Relaxed point defects in HgCd5S12Li12 (Cmm2)

Each is one defect in a periodic cell, named by the atoms that it adds and removes. Nearby atoms may have rearranged, and its site needn't be the most stable one. Unless it was free, the lattice is the bulk crystal's, which may come from another functional.

Hg in place of one S atom (Cd20Hg5Li48S47, charge +2), loosely relaxed in r2SCAN+rVV10:
120
Lattice="8.0756 -8.1269 0 -8.0756 -8.1269 0 0 0 -17.5679" pbc="T T T"
S 2.018 -12.158 -16.172
Hg -6.088 -8.121 -16.163
S 2.017 -4.102 -16.178
S -1.973 -12.188 -16.096
S 2.026 -8.124 -16.07
S -1.97 -4.071 -16.095
S -1.989 -8.129 -16.017
S 5.952 -8.125 -16.019
Cd -2.037 -14.168 -14.55
Cd -2 -10.191 -14.552
Cd 2.012 -10.151 -14.582
Cd -1.998 -6.06 -14.55
Cd 2.01 -6.1 -14.579
Cd -2.036 -2.084 -14.549
Cd 2.027 -13.803 -14.377
Cd 2.026 -2.442 -14.372
S 0.001 -14.247 -13.012
S 0.014 -10.187 -13.006
S 4.02 -10.185 -13.01
S -4.032 -10.139 -13.006
S -4.033 -6.114 -13.008
S 0.014 -6.067 -13.006
S 4.021 -6.07 -13.01
S 0.002 -2.007 -13.011
Li -4.029 -12.178 -11.792
Li -0.008 -12.208 -11.793
Li -8.06 -8.127 -11.785
Li -4.05 -8.126 -11.789
Li 0.015 -8.127 -11.849
Li 4.022 -8.128 -11.847
Li -4.028 -4.076 -11.791
Li -0.007 -4.046 -11.794
Li 2.016 -10.166 -11.452
Li 2.016 -6.089 -11.451
Li -1.977 -10.162 -11.44
Li 6.016 -10.16 -11.442
Li -6.052 -10.145 -11.389
Li -6.052 -6.11 -11.389
Li -1.976 -6.091 -11.44
Li 6.016 -6.093 -11.441
S -2.019 -12.192 -10.311
S 2.02 -12.192 -10.311
S -6.056 -8.127 -10.282
S -2.014 -8.127 -10.326
S 2.019 -8.128 -10.328
S 6.053 -8.127 -10.327
S -2.018 -4.061 -10.311
S 2.02 -4.062 -10.311
Cd 0.002 -12.181 -8.73
Cd 4.039 -12.182 -8.729
Cd -4.015 -8.127 -8.731
Cd 0.008 -8.127 -8.742
Cd 4.029 -8.127 -8.742
Cd 8.055 -8.127 -8.73
Cd 0.003 -4.072 -8.731
Cd 4.037 -4.071 -8.729
S -0.006 -14.217 -7.167
S -4.033 -10.164 -7.166
S 0.003 -10.155 -7.161
S 4.031 -10.155 -7.161
S -4.033 -6.09 -7.166
S 0.003 -6.099 -7.161
S 4.031 -6.099 -7.161
S -0.007 -2.036 -7.167
Li 2.018 -14.218 -5.908
Li -2.017 -10.16 -5.892
Li 2.017 -10.155 -5.875
Li 6.052 -10.159 -5.894
Li -2.017 -6.094 -5.892
Li 2.017 -6.098 -5.875
Li 6.052 -6.094 -5.894
Li 2.018 -2.036 -5.908
Li -0.002 -12.191 -5.772
Li 4.032 -12.19 -5.761
Li -4.033 -8.127 -5.795
Li 0.001 -8.127 -5.762
Li 4.035 -8.127 -5.772
Li 8.07 -8.127 -5.791
Li -0.002 -4.062 -5.772
Li 4.032 -4.063 -5.761
S -2.026 -12.192 -4.403
S 2.015 -12.196 -4.389
S -6.058 -8.127 -4.439
S -2.027 -8.127 -4.405
S 2.016 -8.126 -4.392
S 6.069 -8.127 -4.407
S -2.026 -4.062 -4.402
S 2.015 -4.057 -4.389
Li -0.013 -12.162 -3.097
Li 4.036 -12.165 -3.051
Li -8.044 -8.126 -3.116
Li -4.066 -8.126 -3.14
Li -0.01 -8.126 -3.056
Li 4.048 -8.126 -3.096
Li -0.013 -4.091 -3.097
Li 4.037 -4.088 -3.051
Li -2.009 -14.22 -2.986
Li -2.039 -10.161 -2.985
Li -6.055 -10.143 -2.998
Li -6.055 -6.11 -2.998
Li -2.039 -6.092 -2.984
Li -2.009 -2.034 -2.986
Li 2.014 -10.152 -2.945
Li 2.014 -6.101 -2.945
S 0.026 -14.219 -1.651
S -0.031 -10.164 -1.659
S -4.067 -10.141 -1.652
S 4.057 -10.126 -1.656
S -4.067 -6.112 -1.651
S -0.031 -6.089 -1.658
S 4.057 -6.126 -1.655
S 0.026 -2.034 -1.652
Cd -3.552 -8.125 -0.285
Hg 7.482 -8.126 -0.31
Hg -3.95 -12.231 -0.079
Cd -0.017 -12.173 -0.097
Hg 0.058 -8.127 -0.069
Cd 3.962 -8.126 -0.076
Cd -0.018 -4.083 -0.099
Hg -3.951 -4.025 -0.078

Hg in place of one S atom (Cd20Hg5Li48S47, charge -2), relaxed in r2SCAN+rVV10:
120
Lattice="8.0756 -8.1269 0 -8.0756 -8.1269 0 0 0 -17.5679" pbc="T T T"
Hg -7.111 -8.324 -17.557
Hg 0.117 -8.222 -17.548
Cd -4.316 -7.97 -17.54
S -1.977 -8.131 -16.194
S -1.999 -12.181 -16.074
S 2.208 -8.156 -16.102
S 6.236 -8.116 -16.12
S 1.959 -4.074 -16.147
S -2.044 -4.046 -16.079
S 1.956 -12.283 -16.028
Cd -4.863 -6.432 -15.352
Cd 2.014 -10.213 -14.628
Cd -2.015 -10.098 -14.645
Cd 6.01 -10.102 -14.612
Hg -7.151 -7.824 -14.585
Cd -1.92 -6.128 -14.629
Cd 2.011 -6.122 -14.641
Cd 5.941 -6.127 -14.625
Cd 1.984 -2.191 -14.545
S -4.044 -10.174 -13.018
S 4.009 -10.155 -12.984
S -0.017 -10.143 -13.021
S 0.03 -6.116 -12.999
S 3.97 -6.078 -12.98
S -0.208 -14.18 -12.915
S -3.93 -6.051 -12.928
S -0.124 -2.157 -12.866
Li -4.062 -8.116 -11.879
Li -0.055 -12.162 -11.845
Li 4.031 -12.179 -11.82
Li -0.019 -8.138 -11.842
Li 4.004 -8.126 -11.844
Li 7.95 -8.137 -11.787
Li 4.017 -4.054 -11.819
Li 1.966 -14.204 -11.739
Li -0.06 -4.149 -11.738
Li -2.036 -10.168 -11.515
Li 1.991 -10.169 -11.507
Li -2.038 -6.115 -11.473
Li 2.006 -6.098 -11.491
Li 1.95 -2.024 -11.462
Li 5.989 -10.203 -11.416
Li 5.986 -6.099 -11.445
S 1.976 -12.221 -10.351
S -6.102 -8.076 -10.363
S -2.062 -12.171 -10.286
S -2.043 -8.156 -10.313
S 1.978 -8.136 -10.315
S 5.994 -8.145 -10.262
S 1.995 -4.068 -10.29
S -2.054 -4.108 -10.236
Cd -4.095 -8.123 -8.775
Cd -0.013 -16.227 -8.738
Cd -0.013 -12.194 -8.75
Cd 3.953 -12.213 -8.741
Cd -0.04 -8.123 -8.74
Cd 3.97 -8.127 -8.726
Cd 4.009 -4.053 -8.716
Cd -0.021 -4.04 -8.707
S -0.017 -14.212 -7.151
S -0.018 -10.153 -7.173
S 4.006 -10.163 -7.176
S -4.074 -10.136 -7.168
S -4.081 -6.118 -7.17
S -0.003 -6.101 -7.163
S 4.017 -6.096 -7.161
S 0.004 -2.003 -7.155
Li 6.04 -10.15 -5.895
Li -2.045 -10.14 -5.879
Li 2 -10.149 -5.872
Li -2.043 -6.103 -5.897
Li 2.01 -6.097 -5.855
Li 6.034 -6.088 -5.86
Li 1.997 -14.224 -5.837
Li -0.022 -12.172 -5.764
Li 4.013 -12.197 -5.782
Li -6.069 -10.14 -5.828
Li 0.001 -4.052 -5.767
Li 4.017 -4.054 -5.758
Li -4.07 -8.123 -5.731
Li -0.012 -8.124 -5.733
Li 4.02 -8.131 -5.745
Li 8.061 -8.115 -5.674
S 2.012 -12.153 -4.46
S -2.042 -4.079 -4.501
S -2.058 -12.152 -4.449
S -6.077 -8.122 -4.375
S -2.028 -8.125 -4.42
S 2.003 -8.12 -4.411
S 6.024 -8.115 -4.416
S 2.028 -4.081 -4.439
Li -0.017 -12.179 -3.09
Li 4.039 -12.163 -3.072
Li -0.014 -4.126 -3.113
Li -2.043 -14.172 -2.954
Li -4.051 -12.148 -3.011
Li 6.019 -10.19 -3.014
Li -4.05 -8.082 -3.018
Li -0.013 -8.134 -2.977
Li 4.023 -8.098 -3.041
Li -1.996 -6.081 -2.964
Li 1.984 -14.167 -2.928
Li 2.012 -10.154 -2.942
Li -2.025 -10.142 -2.916
Li 2.009 -6.088 -2.915
Li 1.98 -2.053 -2.907
Li 8.022 -8.129 -2.815
S -0.057 -14.111 -1.76
S -4.008 -6.016 -1.763
S -0.096 -2.2 -1.826
S 0.012 -10.199 -1.678
S 4.032 -10.117 -1.681
S 0.006 -6.11 -1.652
S -4.039 -10.09 -1.637
S 4.023 -6.077 -1.647
Cd 0.015 -12.271 -0.082
Hg 3.931 -12.158 -0.059
Cd 4.257 -8.108 -0.062
Cd -0.099 -4.023 -0.126
Hg -3.983 -12.098 -0.048

Hg in place of one S atom (Cd20Hg5Li48S47, charge -4), loosely relaxed in r2SCAN+rVV10:
120
Lattice="8.0756 -8.1269 0 -8.0756 -8.1269 0 0 0 -17.5679" pbc="T T T"
Hg -7.007 -8.11 -17.51
Hg 0.42 -8.153 -16.811
S 1.762 -11.786 -16.252
S 6.821 -8.113 -16.287
S 1.751 -4.565 -16.293
S -2.179 -12.24 -16.055
S -2.422 -8.12 -16.112
S -2.182 -3.999 -16.045
S 3.664 -8.169 -15.579
Hg -5.483 -8.172 -14.98
Cd 1.725 -2.524 -14.875
Cd 1.832 -13.809 -14.805
Cd 5.87 -9.923 -14.693
Cd 1.944 -9.811 -14.724
Cd 1.966 -6.498 -14.715
Cd 5.923 -6.302 -14.692
Cd -2.204 -10.131 -14.604
Cd -2.205 -6.113 -14.609
S -0.026 -10.108 -13.069
S -0.021 -6.141 -13.078
S -0.137 -14.127 -12.995
S -0.166 -2.119 -13.005
S 3.995 -10.223 -12.887
S 4.014 -6.031 -12.91
S -3.938 -10.213 -12.774
S -3.947 -6.009 -12.779
Li 8.047 -8.126 -12.017
Li -0.063 -12.134 -11.868
Li -4.004 -8.114 -11.852
Li -0.053 -8.121 -11.852
Li 4.034 -8.124 -11.881
Li -0.068 -4.11 -11.875
Li -4.003 -12.2 -11.729
Li -4.007 -4.04 -11.702
Li 1.979 -2.028 -11.678
Li 1.982 -14.216 -11.64
Li 1.995 -6.076 -11.558
Li -2.043 -14.188 -11.497
Li 1.989 -10.165 -11.545
Li 6.02 -10.19 -11.495
Li -2.017 -10.157 -11.415
Li -2.016 -6.081 -11.422
S -6.098 -8.129 -10.38
S 1.975 -12.201 -10.306
S 1.99 -8.117 -10.329
S 6.059 -8.124 -10.313
S 1.979 -4.041 -10.323
S -1.998 -12.193 -10.208
S -1.984 -8.117 -10.236
S -1.996 -4.056 -10.201
Cd 3.99 -12.201 -8.752
Cd -8.063 -8.126 -8.779
Cd -4.1 -8.127 -8.809
Cd 4.03 -8.125 -8.798
Cd 3.985 -4.05 -8.759
Cd 0.024 -12.206 -8.698
Cd 0.034 -8.121 -8.709
Cd 0.038 -4.047 -8.703
S -4.084 -10.137 -7.192
S 4.005 -10.144 -7.197
S -4.084 -6.117 -7.19
S 4.005 -6.104 -7.197
S 0.018 -14.251 -7.146
S 0.01 -10.152 -7.141
S 0.014 -6.095 -7.138
S 0.021 -2.002 -7.148
Li -2.047 -10.149 -5.919
Li 6.041 -10.145 -5.923
Li -2.045 -6.103 -5.92
Li 6.04 -6.107 -5.921
Li 0.011 -12.194 -5.764
Li 4.017 -12.189 -5.801
Li -6.06 -10.148 -5.824
Li 2.016 -10.142 -5.836
Li -4.082 -8.127 -5.764
Li 4.008 -8.126 -5.771
Li -6.061 -6.104 -5.824
Li 2.018 -6.109 -5.832
Li 0.012 -4.056 -5.765
Li 4.017 -4.062 -5.801
Li -0.016 -8.125 -5.683
Li 0 0 -5.687
S -2.041 -12.189 -4.536
S 2.041 -12.17 -4.465
S -2.069 -8.129 -4.458
S 6.031 -8.127 -4.459
S -2.042 -4.061 -4.539
S 2.041 -4.08 -4.463
S -6.073 -8.127 -4.378
S 1.998 -8.127 -4.414
Li -0.005 -12.143 -3.096
Li 4.065 -12.142 -3.069
Li 4.001 -8.124 -3.077
Li -0.005 -4.111 -3.098
Li 4.065 -4.107 -3.065
Li -2.015 -14.188 -3.034
Li -2.008 -10.188 -3.007
Li -4.049 -8.123 -3.048
Li -2.013 -6.068 -3.019
Li -2.014 -2.065 -3.034
Li 1.981 -14.161 -2.909
Li 1.99 -10.14 -2.873
Li 1.987 -6.114 -2.87
Li 1.98 -2.091 -2.906
Li -0.077 -8.131 -2.837
Li 8.029 -8.128 -2.817
S -0.066 -14.104 -1.771
S -0.055 -10.187 -1.753
S -0.067 -6.074 -1.764
S -0.067 -2.152 -1.767
S -4.012 -10.228 -1.745
S 4.084 -10.129 -1.723
S 4.083 -6.122 -1.727
S -4.011 -6.014 -1.75
Cd -0.29 -12.143 -0.176
Cd -4.343 -8.112 -0.159
Cd 4.752 -8.117 -0.248
Cd -0.316 -4.122 -0.187
Hg 3.848 -12.23 -0.013
Hg 3.833 -3.99 -0.005

Hg in place of one S atom (Cd20Hg5Li48S47, charge -1, atomic moments summing to 0.6 μB), loosely relaxed in r2SCAN+rVV10:
120
Lattice="8.0756 -8.1269 0 -8.0756 -8.1269 0 0 0 -17.5679" pbc="T T T"
S -2.065 -8.118 -16.171
S 6.285 -8.112 -16.151
S 1.976 -12.279 -16.068
S -1.991 -12.182 -16.073
S 2.146 -8.18 -16.126
S 1.969 -4.091 -16.142
S -2.033 -4.04 -16.081
Cd -5.049 -6.412 -15.382
Cd 2.012 -10.221 -14.613
Cd -2.034 -10.115 -14.627
Cd 6 -10.087 -14.613
Hg -7.201 -7.904 -14.555
Cd 2.015 -6.15 -14.64
Cd -1.919 -6.099 -14.625
Cd 5.951 -6.128 -14.622
Cd 1.987 -2.248 -14.5
S -4.052 -10.177 -13.005
S 4.007 -10.161 -12.997
S -0.023 -10.149 -13.037
S -3.982 -6.097 -13.034
S 0.024 -6.115 -13.014
S 3.97 -6.09 -12.992
S -0.207 -14.205 -12.905
S -0.126 -2.143 -12.863
Li -4.073 -8.122 -11.867
Li -4.059 -4.085 -11.866
Li -0.059 -12.169 -11.844
Li -0.017 -8.14 -11.844
Li 4.002 -8.131 -11.838
Li 4.017 -4.066 -11.815
Li 1.947 -14.216 -11.718
Li 7.941 -8.141 -11.738
Li -0.055 -4.15 -11.74
Li -2.037 -10.168 -11.498
Li 1.992 -10.173 -11.497
Li -2.047 -6.129 -11.526
Li 2.007 -6.102 -11.488
Li 5.974 -10.21 -11.406
Li 5.984 -6.109 -11.432
Li 1.954 -2.022 -11.431
S 1.982 -12.23 -10.361
S -2.062 -12.176 -10.286
S 5.984 -8.156 -10.253
S -6.099 -8.072 -10.35
S -2.051 -8.143 -10.325
S 1.973 -8.139 -10.317
S -2.07 -4.135 -10.272
S 1.989 -4.074 -10.291
Cd -0.009 -12.198 -8.753
Cd -4.087 -8.118 -8.762
Cd -0.02 -16.23 -8.729
Cd 3.958 -12.21 -8.745
Cd -0.048 -8.121 -8.742
Cd 3.959 -8.126 -8.714
Cd -0.041 -4.054 -8.717
Cd 4.006 -4.056 -8.715
S -0.016 -14.212 -7.151
S -0.016 -10.155 -7.177
S 4.008 -10.168 -7.17
S -4.07 -10.139 -7.166
S -4.07 -6.106 -7.162
S -0.008 -6.099 -7.161
S 4.013 -6.094 -7.152
S -0.003 -2.015 -7.16
Li 2 -10.152 -5.869
Li -2.04 -10.146 -5.883
Li 6.041 -10.149 -5.887
Li -2.037 -6.093 -5.889
Li 2.005 -6.094 -5.852
Li 6.036 -6.088 -5.863
Li 2 -14.217 -5.845
Li -0.018 -12.173 -5.762
Li 4.023 -12.19 -5.769
Li 0.002 -4.055 -5.759
Li 4.019 -4.054 -5.751
Li 2.005 -2.016 -5.841
Li -4.065 -8.122 -5.744
Li -0.01 -8.125 -5.742
Li 4.02 -8.131 -5.744
Li 8.062 -8.116 -5.698
S -2.023 -4.057 -4.46
S -2.046 -12.164 -4.433
S 2.015 -12.154 -4.439
S -6.076 -8.119 -4.382
S -2.024 -8.123 -4.418
S 2.001 -8.118 -4.402
S 6.033 -8.114 -4.411
S 2.024 -4.071 -4.418
Li -0.008 -12.19 -3.077
Li 4.048 -12.152 -3.067
Li 0.002 -4.059 -3.072
Li -4.044 -12.167 -3.017
Li 6.054 -10.159 -2.97
Li -4.042 -8.089 -3.048
Li -0.015 -8.128 -2.993
Li 4.024 -8.094 -3.048
Li -1.989 -6.072 -2.977
Li -2.037 -14.188 -2.943
Li 1.998 -14.17 -2.935
Li -2.015 -10.149 -2.935
Li 2.009 -10.147 -2.93
Li 8.029 -8.114 -2.888
Li 2.006 -6.087 -2.911
Li 1.997 -2.04 -2.917
S -0.04 -14.142 -1.726
S 0 -10.185 -1.65
S -4.022 -10.108 -1.653
S 4.043 -10.099 -1.676
S -3.992 -6.026 -1.748
S -0.042 -2.103 -1.718
S -0.004 -6.089 -1.641
S 4.026 -6.089 -1.634
Cd -0.002 -12.261 -0.084
Hg -3.981 -12.127 -0.056
Hg 3.987 -12.127 -0.093
Hg -6.971 -8.16 -0.069
Cd -0.075 -4.016 -0.107
Hg 0.042 -8.164 -0.013
Cd 4.248 -8.108 -0.036
Cd -4.236 -8.022 -0.04

Hg in place of one S atom (Cd20Hg5Li48S47, charge -3, atomic moments summing to 0.5 μB), loosely relaxed in r2SCAN+rVV10:
120
Lattice="8.0756 -8.1269 0 -8.0756 -8.1269 0 0 0 -17.5679" pbc="T T T"
Hg 0.309 -8.125 -16.854
S 6.773 -8.12 -16.257
S 1.882 -11.958 -16.214
S 1.883 -4.301 -16.209
S -2.57 -8.124 -16.098
S -2.086 -12.249 -16.046
S -2.084 -3.995 -16.045
S 3.534 -8.138 -15.579
Hg -5.649 -8.134 -15.114
Cd 1.871 -9.845 -14.836
Cd 1.88 -6.418 -14.837
Cd -2.192 -10.128 -14.651
Cd 5.912 -9.936 -14.671
Cd 5.921 -6.304 -14.672
Cd -2.188 -6.117 -14.654
Cd 1.913 -13.71 -14.458
Cd 1.912 -2.554 -14.453
S -0.048 -10.126 -13.116
S -0.046 -6.13 -13.119
S -0.115 -14.137 -12.939
S 4.025 -10.237 -12.932
S 4.028 -6.02 -12.94
S -0.115 -2.118 -12.943
S -4.038 -10.273 -12.847
S -4.034 -5.984 -12.845
Li -4.132 -8.129 -11.931
Li -0.055 -8.127 -11.897
Li 4.041 -8.128 -11.944
Li 8.062 -8.128 -11.944
Li -0.073 -12.114 -11.836
Li -0.075 -4.14 -11.84
Li 4.054 -12.15 -11.699
Li 4.054 -4.108 -11.702
Li 2.005 -10.147 -11.612
Li 2.005 -6.107 -11.617
Li 1.951 -14.192 -11.469
Li -2.054 -10.166 -11.483
Li 6.003 -10.2 -11.476
Li -2.052 -6.091 -11.482
Li 6.002 -6.057 -11.475
Li 1.948 -2.062 -11.468
S 1.97 -8.126 -10.373
S 1.973 -12.138 -10.302
S -6.095 -8.127 -10.33
S -2.02 -8.128 -10.321
S 6.042 -8.128 -10.325
S 1.974 -4.117 -10.304
S -2.017 -12.165 -10.23
S -2.016 -4.092 -10.23
Cd -4.059 -8.127 -8.793
Cd 0 -8.127 -8.755
Cd 3.991 -8.126 -8.817
Cd 8.041 -8.127 -8.76
Cd 0.004 -12.184 -8.702
Cd 3.991 -12.193 -8.737
Cd 0.003 -4.07 -8.704
Cd 3.99 -4.061 -8.737
S 0.014 -14.237 -7.161
S -4.065 -10.141 -7.188
S 0 -10.136 -7.153
S 4.013 -10.137 -7.2
S -4.065 -6.113 -7.188
S 0.001 -6.118 -7.152
S 4.012 -6.116 -7.199
S 0.014 -2.018 -7.162
Li 6.046 -10.15 -5.92
Li -2.038 -10.146 -5.897
Li 2.016 -10.138 -5.854
Li -2.037 -6.108 -5.897
Li 2.016 -6.116 -5.852
Li 6.045 -6.103 -5.92
Li 0.007 -12.186 -5.767
Li 4.025 -12.184 -5.798
Li -6.057 -10.153 -5.847
Li -4.061 -8.127 -5.764
Li 4.015 -8.126 -5.775
Li -6.057 -6.1 -5.847
Li 0.007 -4.068 -5.767
Li 4.024 -4.069 -5.798
Li -8.072 -8.127 -5.711
Li -0.008 -8.127 -5.684
S -2.037 -12.188 -4.52
S 2.037 -12.168 -4.473
S 6.038 -8.127 -4.461
S -2.036 -4.064 -4.519
S 2.037 -4.085 -4.472
S -6.065 -8.126 -4.4
S -2.041 -8.126 -4.437
S 2.008 -8.127 -4.41
Li 4.058 -12.154 -3.082
Li -0.001 -12.143 -3.09
Li -4.028 -8.126 -3.083
Li 4.013 -8.126 -3.083
Li -0.001 -4.107 -3.088
Li 4.058 -4.097 -3.081
Li -2.018 -14.189 -3.034
Li -1.984 -10.181 -2.979
Li -1.984 -6.071 -2.98
Li -2.017 -2.063 -3.032
Li 1.984 -14.165 -2.938
Li 1.99 -10.148 -2.892
Li 8.031 -8.126 -2.896
Li 1.99 -6.104 -2.892
Li 1.985 -2.087 -2.937
Li -0.039 -8.126 -2.8
S -0.066 -14.124 -1.78
S -4.012 -10.225 -1.762
S -4.012 -6.026 -1.765
S -0.064 -2.126 -1.777
S -0.027 -10.2 -1.704
S 4.078 -10.134 -1.71
S -0.028 -6.051 -1.704
S 4.077 -6.117 -1.71
Cd -0.181 -12.183 -0.154
Cd -4.405 -8.125 -0.243
Cd 4.694 -8.124 -0.217
Cd -0.178 -4.065 -0.151
Hg -7.111 -8.12 -0.075
Hg 3.995 -12.218 -0.043
Hg 3.992 -4.032 -0.042

Hg in place of one Li atom (Cd20Hg5Li47S48, charge +1), loosely relaxed in r2SCAN+rVV10:
120
Lattice="8.0756 -8.1269 0 -8.0756 -8.1269 0 0 0 -17.5679" pbc="T T T"
Hg 4.061 -11.967 -17.476
Hg -0.026 -0.222 -17.476
S -2.016 -12.182 -16.084
S 1.973 -12.194 -16.097
S -6.016 -8.122 -16.099
S -2.02 -8.133 -16.085
S 2.051 -8.129 -16.102
S 5.984 -8.128 -16.084
S -1.944 -4.061 -16.083
S 1.982 -4.061 -16.103
Cd -2.02 -14.214 -14.577
Cd 2.018 -14.22 -14.579
Cd -2.019 -10.157 -14.562
Cd 2.011 -10.151 -14.577
Cd -2.02 -6.102 -14.577
Cd 2.018 -6.094 -14.587
Cd -2.02 -2.031 -14.557
Cd 2.025 -2.039 -14.577
S -0.001 -14.223 -13.023
S -4.039 -10.156 -13.01
S 0 -10.16 -13.011
S 4.031 -10.164 -13.014
S -4.039 -6.093 -13.023
S 0.002 -6.095 -13.021
S 4.035 -6.094 -13.021
S 0.005 -2.026 -13.015
Li 0.003 -4.063 -11.85
Li 0 -16.25 -11.845
Li -0.001 -12.193 -11.846
Li -4.038 -8.123 -11.846
Li 0.001 -8.125 -11.847
Li 4.034 -8.127 -11.85
Li -4.039 -4.066 -11.845
Li 4.036 -4.064 -11.847
Li -6.056 -10.156 -11.475
Li -2.019 -10.158 -11.472
Li 2.016 -10.16 -11.475
Li -6.057 -6.095 -11.484
Li -2.014 -6.094 -11.484
Li 2.019 -6.095 -11.482
Li 6.051 -6.095 -11.484
Li -2.02 -2.031 -11.475
S -2.018 -12.194 -10.322
S 2.018 -12.194 -10.322
S -6.058 -8.122 -10.322
S -2.022 -8.123 -10.322
S 2.017 -8.127 -10.321
S 6.056 -8.124 -10.323
S -2.02 -4.065 -10.323
S 2.018 -4.063 -10.321
Cd 0 -12.19 -8.758
Cd -4.04 -8.129 -8.758
Cd -0.001 -8.123 -8.757
Cd 4.036 -8.124 -8.759
Cd -4.038 -4.064 -8.757
Cd 0 -4.067 -8.759
Cd 4.037 -4.068 -8.757
Cd -0.001 -0.001 -8.757
S 0.003 -14.223 -7.161
S -4.036 -10.161 -7.173
S -0.007 -10.157 -7.172
S 4.04 -10.158 -7.172
S -4.046 -6.095 -7.162
S 0.001 -6.095 -7.171
S 4.032 -6.096 -7.171
S -0.008 -2.033 -7.172
Li 2.017 -14.222 -5.897
Li -2.022 -10.159 -5.892
Li 6.054 -10.159 -5.893
Li 2.017 -10.094 -5.935
Li -2.019 -6.097 -5.912
Li 2.016 -6.096 -5.888
Li 6.052 -6.094 -5.911
Li 2.016 -2.098 -5.936
Li -0.022 -12.184 -5.788
Li -4.02 -8.134 -5.788
Li -0.004 -8.121 -5.769
Li 4.039 -8.121 -5.78
Li 8.053 -8.133 -5.78
Li -4.021 -4.058 -5.78
Li -0.006 -4.07 -5.78
Li 4.037 -4.07 -5.769
S -2.026 -12.188 -4.42
S 2.02 -12.152 -4.417
S -6.064 -8.166 -4.417
S -2.016 -8.13 -4.42
S 2.016 -8.127 -4.414
S 6.055 -8.128 -4.415
S -2.023 -4.062 -4.415
S 2.017 -4.064 -4.414
Li -0.052 -12.168 -3.056
Li -3.991 -8.15 -3.057
Li 4.032 -8.114 -3.083
Li 0.001 -4.077 -3.083
Li -2.021 -10.159 -2.955
Li 6.054 -10.159 -2.964
Li 8.02 -8.152 -3.006
Li 0.001 -8.131 -3.034
Li -1.966 -6.101 -3.036
Li 2.016 -6.095 -2.961
Li 6 -6.09 -3.034
Li 4.033 -4.06 -3.034
Li -3.988 -4.039 -3.006
Li 2.013 -10.131 -2.945
Li 2.02 -2.06 -2.945
Hg 2.015 -14.223 -2.658
S -4.041 -10.152 -1.669
S -0.002 -10.166 -1.668
S 4.037 -10.132 -1.673
S -0.004 -6.089 -1.677
S 4.037 -6.102 -1.677
S -0.004 -2.059 -1.673
S -0.213 -14.216 -1.533
S -3.824 -6.1 -1.532
Cd 4.021 -8.094 -0.09
Cd 0.016 -4.097 -0.09
Cd -0.033 -12.093 -0.025
Cd -4.006 -8.226 -0.025
Hg 0.014 -8.103 -0.03
Hg 4.023 -4.089 -0.03
